Relaxed structures from a DFT study of one Kr atom in fluorosilicate glass (SiOF) with 7% F (modelled as Si36F8O68)

They can include metastable forms, forms that only their symmetry keeps from distorting, and reference structures, such as a clean host or a free molecule. Many lattices were held, and may come from another functional. Learned potentials proposed many of the starting structures, and made any amorphous part.

A cell of the film with one added Kr (8 F, 1 Kr, 68 O and 36 Si atoms), relaxed in r2SCAN+rVV10:
113
Lattice="11.7977 -0.0413 0.3888 -0.0411 11.6705 -0.2597 0.3926 -0.262 12.277" pbc="T T T"
Si 7.21 6.888 0.218
O 0.193 0.343 0.304
Si 2.566 4.004 0.325
O 3.931 4.916 0.354
Si 5.68 9.411 0.362
O 2.957 2.471 0.708
O 6.207 7.973 0.835
O 9.748 4.229 0.893
O 6.667 10.547 0.938
Si 2.67 9.121 1.038
O 4.2 9.578 0.953
Si 6.492 0.469 1.127
O 4.9 0.731 1.219
O 9.554 0.934 1.225
O 1.473 4.527 1.386
O 8.114 6.293 1.397
O 1.811 10.448 1.365
Si 0.373 11.148 1.383
Si 3.961 1.879 1.823
Si 8.68 4.888 1.912
O 7.374 3.916 2.007
F 10.491 7.494 1.969
O 10.996 10.003 1.951
O 2.44 8.014 2.186
O 7.275 1.122 2.392
O 4.917 3.063 2.353
Si 8.871 1.123 2.658
F 0.331 0.468 2.88
Si 6.063 3.994 2.935
F 5.535 5.483 2.906
Si 10.686 8.746 2.917
Si 1.209 4.552 2.991
O 3.138 1.356 3.118
O 9.399 2.408 3.428
O 9.35 5.004 3.383
O 1.142 6.082 3.462
Si 1.54 7.638 3.467
O 0.174 8.515 3.463
F 9.235 -0.092 3.599
O 2.41 3.798 3.775
O 11.633 3.762 3.767
O 9.382 8.929 3.833
Kr 5.497 8.213 4.022
Si 10.057 3.719 4.093
Si 2.807 2.341 4.371
O 6.387 3.59 4.464
O 2.347 7.981 4.81
O 1.598 1.765 5.229
O 7.624 10.407 5.175
O 6.407 1.094 5.271
O 4.118 2.48 5.311
Si 8.797 9.31 5.286
Si 5.716 2.54 5.489
O 9.761 3.675 5.671
F 5.107 10.676 5.786
Si 6.523 11.375 5.822
F 8.189 7.997 5.927
O 0.305 11.357 5.867
O 9.951 9.82 6.284
Si 2.023 8.252 6.359
Si 0.768 1.206 6.475
O 0.496 8.772 6.496
O 3.048 9.364 6.91
F 5.999 3.036 6.962
Si 11.388 10.06 6.977
O 11.286 2.1 7.127
Si 9.91 2.935 7.099
O 2.209 6.878 7.189
O 8.698 1.903 7.382
O 6.906 0.015 7.617
O 1.664 1.245 7.805
O 9.88 4.063 8.242
Si 3.718 9.882 8.278
Si 7.936 0.938 8.437
Si 1.697 6.014 8.448
O 2.558 4.649 8.54
O 5.229 9.316 8.483
O 11.205 10.425 8.542
O 3.762 -0.182 8.579
O 11.938 5.651 8.639
Si 2.755 1.015 8.947
O 8.982 -0.012 9.202
O 3.612 2.347 9.195
Si 10.498 5.197 9.198
O 9.525 6.49 9.181
O 7.107 7.621 9.292
O 7.113 1.762 9.55
O 2.819 9.32 9.523
Si 9.953 10.572 9.553
Si 3.342 3.853 9.702
Si 5.759 8.405 9.716
O 9.257 9.122 9.675
O 1.93 6.836 9.827
Si 8.637 7.648 9.868
O 4.764 4.557 10.061
O 4.511 7.444 10.175
F 1.972 0.64 10.272
Si 2.96 7.945 10.375
O 10.708 4.545 10.672
O 6.089 9.319 11.02
O 10.475 11.131 10.969
Si 7.345 2.12 11.102
O 2.431 3.8 11.067
O 8.714 2.96 11.208
Si 5.497 4.486 11.512
O 8.6 7.334 11.451
O 11.15 2.049 11.634
O 6.113 2.994 11.657
Si 10.203 3.374 11.663
O 6.701 5.53 11.707
O 2.598 8.206 11.914
O 7.438 0.779 11.998
Si 11.013 0.564 12.29

A cell of the film with one added Kr (8 F, 1 Kr, 68 O and 36 Si atoms), relaxed in r2SCAN+rVV10:
113
Lattice="11.7977 -0.0413 0.3888 -0.0411 11.6705 -0.2597 0.3926 -0.262 12.277" pbc="T T T"
O 0.237 0.251 0.184
Si 7.212 6.913 0.228
Si 2.588 3.936 0.282
O 3.937 4.871 0.341
Si 5.763 9.47 0.399
O 2.987 2.412 0.687
O 9.644 4.154 0.895
O 6.223 8.005 0.868
O 6.814 10.577 0.918
Si 6.615 0.498 1.104
O 4.333 9.735 1.072
O 5.026 0.768 1.154
Si 2.807 9.287 1.206
O 9.644 0.813 1.259
O 1.435 4.479 1.26
Si 0.436 11.201 1.346
O 8.148 6.317 1.382
O 1.921 10.614 1.449
Si 4.026 1.846 1.783
Si 8.639 4.892 1.925
F 10.629 7.48 1.962
O 11.147 9.99 2.004
O 7.301 3.985 2.058
O 4.899 3.076 2.35
O 7.369 1.156 2.382
O 2.638 8.249 2.421
F 0.284 0.636 2.73
Si 8.96 1.109 2.672
Si 1.259 4.552 2.869
Si 10.812 8.716 2.934
Si 6.007 4.005 3.006
O 3.233 1.229 3.056
F 5.468 5.491 3.095
O 1.407 6.088 3.307
O 9.488 2.428 3.379
O 9.32 5.015 3.391
O 0.253 8.44 3.529
O 2.419 3.656 3.557
Si 1.675 7.649 3.561
F 9.29 -0.065 3.677
O 11.641 3.897 3.71
O 9.47 8.912 3.792
Si 10.085 3.75 4.074
Si 2.774 2.233 4.249
O 6.331 3.493 4.503
O 1.503 1.657 5.019
O 2.366 7.872 5.001
O 7.592 10.314 5.061
O 6.251 0.951 5.176
Si 8.789 9.245 5.212
O 4.013 2.421 5.28
Si 5.615 2.412 5.463
O 9.809 3.644 5.656
O 0.274 11.244 5.737
Si 6.489 11.26 5.744
F 8.167 7.905 5.777
F 5.13 10.454 5.774
Kr 1.123 4.652 6.054
Si 0.754 1.094 6.318
O 9.874 9.759 6.286
Si 1.989 8.317 6.502
O 0.421 8.718 6.513
Si 11.329 10.018 6.934
F 5.909 2.822 6.96
O 2.907 9.544 7.014
O 11.259 1.941 7.06
Si 9.969 2.907 7.091
O 8.695 1.969 7.437
O 6.94 -0.009 7.501
O 2.251 7.112 7.533
O 1.767 1.149 7.56
O 10.128 4.054 8.21
Si 7.909 0.918 8.391
Si 3.654 9.94 8.392
O 5.157 9.333 8.537
O 11.178 10.478 8.478
O 3.771 -0.127 8.733
O 2.522 4.816 8.67
Si 1.675 6.185 8.716
Si 2.73 1.093 8.83
O 11.901 5.927 8.903
O 3.57 2.448 8.989
O 8.923 -0.058 9.168
O 9.378 6.377 9.194
Si 10.505 5.216 9.26
O 7.063 7.658 9.296
O 7.042 1.687 9.517
Si 9.928 10.549 9.502
O 9.296 9.062 9.594
Si 3.361 3.891 9.673
O 2.8 9.361 9.662
Si 8.598 7.629 9.849
Si 5.735 8.446 9.766
F 1.81 0.876 10.103
O 4.798 4.554 10.051
O 1.925 6.892 10.148
O 4.514 7.487 10.289
Si 2.988 8.021 10.569
O 10.716 4.531 10.717
O 10.437 11.095 10.927
Si 7.354 2.107 11.04
O 2.475 3.703 11.028
O 8.71 2.976 11.061
O 6.107 9.369 11.056
O 8.572 7.379 11.445
Si 5.517 4.476 11.51
O 11.099 2.006 11.643
O 6.142 2.984 11.635
Si 10.166 3.34 11.654
O 6.697 5.54 11.741
O 7.563 0.808 11.977
O 2.715 8.317 12.117
Si 11.023 0.5 12.254

A cell of the film with one added Kr (8 F, 1 Kr, 68 O and 36 Si atoms), relaxed in r2SCAN+rVV10:
113
Lattice="11.7977 -0.0413 0.3888 -0.0411 11.6705 -0.2597 0.3926 -0.262 12.277" pbc="T T T"
Si 7.194 6.9 0.231
O 0.179 0.311 0.269
Si 2.557 4.035 0.332
O 3.933 4.93 0.355
Si 5.668 9.407 0.381
O 2.937 2.497 0.707
O 9.655 4.173 0.878
O 6.198 7.977 0.881
Si 2.659 9.115 1.046
O 4.183 9.586 0.952
O 6.636 10.56 0.954
Si 6.466 0.483 1.128
O 4.883 0.772 1.246
O 9.543 0.884 1.214
O 1.477 4.567 1.402
O 8.118 6.297 1.391
O 1.793 10.438 1.367
Si 0.35 11.128 1.357
Si 3.931 1.915 1.837
Si 8.633 4.876 1.915
O 10.981 9.972 1.915
O 7.299 3.954 2.042
F 10.557 7.443 1.965
O 2.46 8.01 2.201
O 7.27 1.146 2.373
O 4.853 3.122 2.387
Si 8.864 1.106 2.644
F 0.281 0.454 2.847
Si 10.708 8.717 2.893
Si 6.021 3.999 3.015
Si 1.199 4.579 3.005
O 3.087 1.375 3.111
F 5.533 5.501 3.129
F 9.153 11.561 3.339
O 9.414 2.39 3.4
O 9.327 4.984 3.375
O 1.133 6.105 3.491
Si 1.555 7.654 3.482
O 0.195 8.544 3.456
O 2.389 3.82 3.798
O 11.621 3.783 3.761
O 9.39 8.879 3.792
Si 10.047 3.705 4.081
Si 2.754 2.347 4.373
O 6.375 3.465 4.498
O 2.373 8.006 4.82
O 7.574 10.29 5.11
O 6.274 0.943 5.222
O 1.518 1.786 5.203
Si 8.79 9.245 5.241
O 4.058 2.443 5.328
Si 5.658 2.416 5.491
O 9.743 3.644 5.658
F 5.103 10.457 5.778
Si 6.474 11.242 5.784
O 0.269 11.355 5.842
F 8.225 7.911 5.878
O 9.916 9.809 6.244
Si 1.995 8.255 6.363
Si 0.724 1.204 6.463
Kr 5.413 6.254 6.508
O 0.462 8.769 6.453
Si 11.352 10.053 6.941
F 5.966 2.844 6.981
O 2.993 9.363 6.964
Si 9.864 2.916 7.096
O 11.237 2.077 7.158
O 2.139 6.872 7.178
O 8.643 1.889 7.364
O 6.899 -0.061 7.557
O 1.659 1.245 7.766
O 9.83 4.055 8.23
Si 3.687 9.893 8.313
Si 7.884 0.896 8.398
O 2.533 4.667 8.548
Si 1.652 6.019 8.452
O 5.2 9.328 8.512
O 11.169 10.414 8.507
O 3.743 -0.169 8.586
O 11.896 5.631 8.654
Si 2.726 1.027 8.933
O 8.945 -0.028 9.176
O 3.573 2.361 9.2
Si 10.453 5.176 9.2
O 9.481 6.469 9.194
O 7.073 7.609 9.29
O 7.037 1.695 9.516
Si 9.921 10.559 9.524
O 9.23 9.107 9.646
O 2.803 9.348 9.573
Si 3.32 3.871 9.707
Si 5.73 8.395 9.728
O 1.886 6.862 9.818
Si 8.602 7.641 9.866
O 4.75 4.565 10.056
F 1.917 0.651 10.241
O 4.476 7.438 10.178
Si 2.929 7.948 10.388
O 10.661 4.519 10.672
O 10.447 11.115 10.939
O 6.084 9.29 11.038
Si 7.3 2.085 11.058
O 8.684 2.903 11.132
O 2.415 3.833 11.077
Si 5.491 4.491 11.505
O 8.565 7.363 11.456
O 11.118 2.027 11.629
O 6.1 2.994 11.63
Si 10.15 3.336 11.643
O 6.69 5.539 11.713
O 2.576 8.181 11.934
O 7.393 0.762 11.981
Si 10.993 0.535 12.269

A cell of the film with one added Kr (8 F, 1 Kr, 68 O and 36 Si atoms), relaxed in r2SCAN+rVV10:
113
Lattice="11.9523 0.2526 0.0195 0.2552 12.1574 0.1109 0.0205 0.1107 12.0461" pbc="T T T"
O 4.264 2.715 0.047
Si 3.61 1.25 0.177
O 8.875 10.148 0.181
F 4.394 6.919 0.399
O 1.06 8.824 0.65
Kr 1.112 4.709 0.796
Si 7.441 10.054 0.933
O 9.396 1.008 0.996
O 7.928 6.271 0.957
O 10.556 8.289 1.129
O 3.849 10.449 1.081
O 3.483 0.794 1.734
O 7.415 8.681 1.77
Si 11.917 8.844 1.833
O 7.228 11.261 1.987
Si 7.596 7.161 2.264
Si 3.415 11.429 2.31
O 11.516 10.268 2.498
Si 9.781 1.075 2.557
O 1.862 11.248 2.686
O 11.342 0.716 2.76
O 6.198 6.699 2.944
O 0.617 7.625 2.923
O 9.486 2.544 3.153
F 3.605 4.375 3.161
Si 0.351 11.221 3.223
O 8.767 7.047 3.37
Si 7.689 11.51 3.513
O 9.159 12.162 3.514
O 4.256 11.059 3.628
O 4.419 8.464 3.995
F 6.405 0.358 4.051
Si 5.459 7.246 4.275
O 11.083 6.272 4.36
Si 0.229 7.191 4.429
O 7.705 10.14 4.362
O 9.047 4.701 4.531
Si 9.098 3.106 4.611
Si 9.483 6.236 4.562
Si 4.042 4.538 4.668
Si 4.239 9.9 4.741
O 0.238 10.981 4.818
O 4.666 6.005 4.917
O 7.625 2.61 5.045
O 5.11 3.388 5.006
O 1.506 6.648 5.245
O 11.539 8.7 5.226
O 6.595 7.872 5.266
O 2.756 4.386 5.628
Si 6.912 9.434 5.594
O 2.878 9.912 5.592
O 10.147 2.574 5.714
O 5.473 10.16 5.759
Si 6.43 3.246 5.904
Si 11.682 10.149 5.922
O 9.142 6.899 5.993
Si 1.862 5.517 6.343
F 6.869 4.702 6.384
O 10.236 10.549 6.518
O 0.039 0.963 6.917
O 7.766 9.616 6.929
O 0.549 4.854 6.982
O 0.801 9.818 7.122
Si 2.382 10.187 7.104
Si 10.615 2.045 7.157
O 6.154 2.377 7.22
F 2.687 6.218 7.496
O 2.538 11.757 7.478
F 2.258 2.163 7.601
Si 9.263 6.968 7.594
Si 9.215 9.881 7.587
Si 1.386 0.859 7.804
O 9.489 1.125 7.854
O 9.78 8.434 8.049
O 10.921 3.307 8.128
O 3.25 9.294 8.127
Si 11.477 4.812 8.209
O 10.264 5.854 8.155
F 7.83 6.734 8.217
Si 6.562 2.29 8.77
O 9.028 10.884 8.829
Si 8.707 0.308 9.02
O 7.158 0.807 9.061
O 7.75 3.352 9.16
O 0.934 0.779 9.335
F 0.272 4.724 9.569
O 5.271 2.684 9.668
Si 3.282 8.936 9.702
O 4.038 7.529 9.945
O 1.729 8.906 10.172
O 9.39 0.542 10.457
O 4.052 10.101 10.515
O 8.546 5.415 10.638
Si 8.12 3.869 10.664
O 4.691 5.082 10.741
Si 0.877 0.618 10.931
O 6.482 7.059 10.907
O 11.144 9.614 10.929
Si 5.23 3.583 11.03
Si 4.916 6.664 10.984
O 9.012 7.921 11.088
O 9.351 3.045 11.272
Si 0.772 9.611 11.256
O 4.555 0.26 11.448
Si 7.985 6.711 11.408
O 1.08 11.193 11.369
O 11.527 1.604 11.541
O 2.154 1.335 11.579
Si 9.92 1.571 11.577
O 6.769 3.679 11.566
Si 9.907 9.049 11.824
Si 4.753 10.806 11.776
O 6.25 10.217 11.917

A cell of the film with one added Kr (8 F, 1 Kr, 68 O and 36 Si atoms), relaxed in r2SCAN+rVV10:
113
Lattice="11.9523 0.2526 0.0195 0.2552 12.1574 0.1109 0.0205 0.1107 12.0461" pbc="T T T"
Si 3.59 1.235 0.102
O 8.914 10.14 0.182
F 4.367 6.909 0.367
O 1.068 8.728 0.632
O 7.921 6.29 0.941
Si 7.47 10.066 0.916
O 9.377 1.058 0.995
O 3.889 10.424 1.041
O 10.554 8.224 1.092
O 3.41 0.771 1.651
O 7.416 8.7 1.766
Si 11.916 8.762 1.81
O 7.256 11.284 1.955
Si 7.608 7.18 2.253
Si 3.404 11.402 2.252
Si 9.81 1.082 2.544
O 11.511 10.189 2.47
O 1.862 11.147 2.628
O 11.356 0.646 2.682
O 0.601 7.542 2.907
O 6.221 6.715 2.954
O 9.587 2.545 3.183
Si 0.352 11.151 3.17
O 8.793 7.075 3.347
F 3.418 4.505 3.405
Si 7.696 11.55 3.484
O 9.166 12.197 3.508
O 4.255 11.092 3.582
F 6.392 0.396 3.992
O 4.454 8.503 3.969
Si 5.498 7.297 4.279
O 7.722 10.194 4.349
Kr 1.786 1.921 4.354
O 11.07 6.228 4.384
Si 0.227 7.137 4.424
O 8.988 4.714 4.472
Si 9.465 6.236 4.547
Si 9.103 3.126 4.604
Si 4.256 9.942 4.705
Si 4.053 4.638 4.843
O 12.185 11.195 4.79
O 7.624 2.601 4.994
O 5.121 3.452 5.032
O 4.733 6.086 4.997
O 1.505 6.586 5.235
O 11.554 8.662 5.213
O 6.634 7.939 5.254
Si 6.926 9.502 5.582
O 2.895 9.937 5.557
O 5.483 10.223 5.726
O 10.12 2.673 5.77
Si 6.457 3.235 5.894
Si 11.693 10.12 5.892
O 2.913 4.525 5.98
O 9.114 6.891 5.979
F 6.937 4.663 6.419
Si 1.837 5.609 6.479
O 10.256 10.528 6.503
O 11.947 1.225 6.937
O 7.766 9.683 6.926
O 0.53 4.874 7.051
O 0.82 9.802 7.084
Si 2.393 10.2 7.068
Si 10.589 2.076 7.186
O 6.185 2.333 7.19
O 2.516 11.777 7.431
F 2.454 6.493 7.637
Si 9.22 6.963 7.58
Si 9.226 9.889 7.58
Si 1.32 0.818 7.828
F 2.168 2.152 7.781
O 9.456 1.147 7.854
O 9.753 8.425 8.033
O 10.196 5.83 8.149
O 3.271 9.324 8.096
O 10.93 3.301 8.196
F 7.78 6.756 8.195
Si 11.436 4.826 8.259
Si 6.564 2.269 8.75
O 9.068 10.887 8.83
Si 8.704 0.308 9.025
O 7.148 0.786 9.069
O 7.748 3.336 9.141
O 0.809 0.575 9.326
O 5.263 2.683 9.626
F 0.191 4.787 9.633
Si 3.299 8.95 9.668
O 4.031 7.529 9.91
O 1.75 8.954 10.152
O 9.383 0.551 10.462
O 4.099 10.097 10.475
Si 8.109 3.867 10.642
O 8.516 5.417 10.619
O 4.69 5.079 10.704
Si 0.843 0.56 10.932
O 6.465 7.069 10.892
O 11.162 9.588 10.917
Si 5.219 3.576 10.992
Si 4.902 6.663 10.954
O 8.994 7.927 11.055
O 9.356 3.063 11.249
Si 0.785 9.585 11.271
O 4.572 0.255 11.409
O 2.159 1.32 11.447
Si 7.968 6.718 11.388
O 11.525 1.598 11.547
O 6.755 3.663 11.54
O 1.069 11.164 11.491
Si 9.916 1.589 11.573
Si 4.791 10.802 11.739
Si 9.918 9.026 11.802
O 6.294 10.23 11.884
O 4.26 2.817 12.044

A cell of the film with one added Kr (8 F, 1 Kr, 68 O and 36 Si atoms), relaxed in r2SCAN+rVV10:
113
Lattice="11.9523 0.2526 0.0195 0.2552 12.1574 0.1109 0.0205 0.1107 12.0461" pbc="T T T"
O 4.308 2.7 0.121
O 8.814 10.221 0.136
Si 3.634 1.25 0.261
F 4.486 7.003 0.597
O 0.999 9.064 0.616
O 9.518 0.948 0.94
Si 7.414 10.071 0.941
O 7.983 6.305 0.964
O 10.536 8.407 1.093
O 3.842 10.464 1.176
O 3.522 0.814 1.822
O 7.499 8.713 1.797
Si 11.889 8.976 1.8
O 7.177 11.278 1.99
Si 7.636 7.182 2.272
Si 3.416 11.46 2.394
Si 9.799 1.075 2.519
O 11.475 10.345 2.561
O 1.853 11.288 2.726
O 11.349 0.768 2.849
O 0.628 7.712 2.826
O 6.213 6.738 2.898
O 9.442 2.554 3.054
F 3.447 4.312 3.326
Si 0.355 11.266 3.29
O 8.759 7.018 3.413
Si 7.68 11.53 3.505
O 9.15 12.172 3.461
O 4.228 11.11 3.733
O 4.463 8.518 3.976
F 6.405 0.375 4.06
O 11.116 6.305 4.233
Si 5.486 7.282 4.231
Si 0.257 7.22 4.318
O 7.717 10.166 4.363
O 9.175 4.654 4.545
Si 9.136 3.058 4.555
Si 9.544 6.208 4.56
Si 4.046 4.577 4.761
O 4.678 6.05 4.848
Si 4.263 9.909 4.796
O 0.294 10.988 4.88
O 7.66 2.579 5.016
O 5.159 3.456 5.046
O 1.538 6.606 5.077
O 6.631 7.875 5.238
O 11.589 8.697 5.188
O 10.202 2.415 5.587
Si 6.947 9.431 5.591
O 2.92 9.846 5.671
O 5.511 10.152 5.8
Si 6.512 3.279 5.888
O 2.87 4.509 5.861
Si 11.724 10.119 5.942
O 9.272 6.853 6.017
F 7.093 4.717 6.253
Si 1.762 5.582 6.306
O 10.279 10.54 6.531
O 0.425 4.812 6.765
O 7.819 9.574 6.917
O 11.925 1.078 7.037
Si 10.574 1.97 7.089
F 2.247 2.078 7.182
O 6.209 2.488 7.247
O 0.822 9.721 7.153
Si 2.398 10.108 7.175
F 2.221 6.457 7.545
Si 9.364 6.972 7.618
Si 9.248 9.884 7.595
O 2.51 11.676 7.569
Si 1.417 0.857 7.745
O 9.376 1.131 7.765
O 10.84 3.29 7.994
Kr 5.103 5.832 7.968
Si 11.486 4.755 8.097
O 9.847 8.453 8.065
O 10.352 5.875 8.242
F 7.924 6.751 8.226
O 3.283 9.234 8.205
Si 6.565 2.36 8.808
O 8.996 10.907 8.815
Si 8.659 0.338 8.988
O 7.114 0.85 9.082
O 7.78 3.377 9.214
O 1.197 1.105 9.309
F 0.443 4.541 9.367
O 5.28 2.783 9.711
Si 3.23 8.937 9.796
O 3.954 7.552 10.178
O 1.65 8.919 10.159
O 9.408 0.618 10.385
O 3.956 10.138 10.599
Si 8.134 3.91 10.711
O 8.554 5.456 10.65
Si 0.94 0.747 10.854
O 11.075 9.71 10.871
O 4.647 5.118 10.978
O 6.466 7.075 10.96
Si 5.24 3.62 11.118
O 8.984 7.98 11.072
O 1.033 11.303 11.107
Si 4.904 6.702 11.163
Si 0.701 9.728 11.173
O 9.353 3.086 11.339
O 11.559 1.714 11.414
Si 7.989 6.75 11.417
O 4.561 0.253 11.521
Si 9.962 1.609 11.528
O 6.788 3.727 11.619
O 2.162 1.33 11.706
Si 9.862 9.134 11.786
Si 4.712 10.802 11.848
O 6.191 10.16 11.961

A cell of the film with one added Kr (8 F, 1 Kr, 68 O and 36 Si atoms), relaxed in r2SCAN+rVV10:
113
Lattice="11.9523 0.2526 0.0195 0.2552 12.1574 0.1109 0.0205 0.1107 12.0461" pbc="T T T"
Si 3.641 0.98 0.193
O 6.09 9.682 0.2
O 8.733 10.168 0.236
F 4.37 6.527 0.391
O 0.867 9.316 0.632
O 7.714 6.293 0.948
O 9.433 1.085 0.953
O 10.524 8.389 1.104
Si 7.393 9.933 1.126
O 3.785 10.269 1.44
O 3.456 0.699 1.785
Si 11.825 9.065 1.817
O 7.685 8.653 2.074
O 7.088 11.21 2.069
Si 7.49 7.069 2.337
Si 9.74 1.179 2.526
Si 3.309 11.405 2.502
O 11.325 10.355 2.665
O 11.27 0.789 2.848
O 0.674 7.834 2.799
O 1.731 11.269 2.766
O 5.975 6.838 2.856
O 9.505 2.672 3.101
F 3.527 4.505 3.112
Si 12.191 11.541 3.365
O 8.497 6.505 3.454
Si 7.593 11.623 3.548
O 9.031 12.324 3.454
O 4.039 11.188 3.918
F 6.289 0.485 4.029
O 11.01 6.531 4.09
O 4.301 8.575 4.069
Si 0.289 7.282 4.268
Si 5.349 7.353 4.252
O 7.68 10.323 4.491
Si 4.035 4.62 4.599
Si 9.545 6.143 4.613
Si 9.257 3.031 4.658
O 5.192 3.525 4.813
O 9.588 4.57 4.94
O 4.588 6.104 4.917
O 1.532 6.505 4.93
Si 4.139 9.944 4.93
O 7.705 2.743 4.994
O 12.148 11.316 4.967
O 6.574 7.951 5.155
O 11.801 8.719 5.281
O 10.164 2.089 5.606
O 2.814 4.364 5.627
Si 6.884 9.477 5.621
Si 6.499 3.479 5.74
O 2.84 9.816 5.861
O 5.441 10.171 5.861
F 6.958 4.979 6.026
O 9.237 6.934 5.989
Si 11.712 10.152 6.004
Si 1.826 5.515 6.167
O 10.193 10.398 6.481
O 0.472 1.214 6.737
O 0.475 4.873 6.753
Si 10.892 1.914 7.03
O 7.747 9.505 6.962
O 6.176 2.782 7.14
F 2.514 6.349 7.325
O 0.721 9.919 7.299
Si 2.329 10.145 7.356
F 2.818 2.061 7.5
Si 9.283 6.921 7.601
Si 9.197 9.798 7.603
O 2.623 11.695 7.713
Si 1.697 0.985 7.767
O 10.858 3.307 7.849
O 10.15 0.816 7.948
Si 11.486 4.767 8.032
O 9.746 8.374 8.137
O 10.305 5.831 8.173
F 7.841 6.611 8.166
O 3.101 9.204 8.408
O 7.564 1.014 8.486
Si 6.766 2.413 8.581
O 9.048 10.854 8.805
Si 8.95 0.287 8.894
Kr 5.698 11.062 8.857
O 7.847 3.515 9.108
O 1.106 1.21 9.245
F 0.4 4.545 9.332
O 5.521 2.416 9.622
Si 3.086 8.626 9.917
O 3.841 7.196 9.981
O 1.508 8.56 10.309
O 9.279 0.548 10.449
Si 0.922 0.596 10.722
Si 8.211 3.882 10.653
O 4.739 4.779 10.657
O 8.583 5.436 10.735
O 1.037 11.141 10.683
O 6.372 6.897 10.794
Si 4.846 6.369 10.941
O 10.956 9.652 10.857
Si 5.361 3.312 10.974
O 3.826 9.622 10.955
O 8.84 7.966 11.139
Si 0.599 9.639 11.099
O 9.494 3.063 11.163
O 11.555 1.449 11.437
Si 7.864 6.704 11.407
Si 9.953 1.557 11.51
O 6.88 3.534 11.546
O 2.185 1.056 11.594
O 4.768 12.014 11.712
Si 9.773 9.093 11.825
O 4.416 2.493 11.99
Si 4.629 10.432 12.085
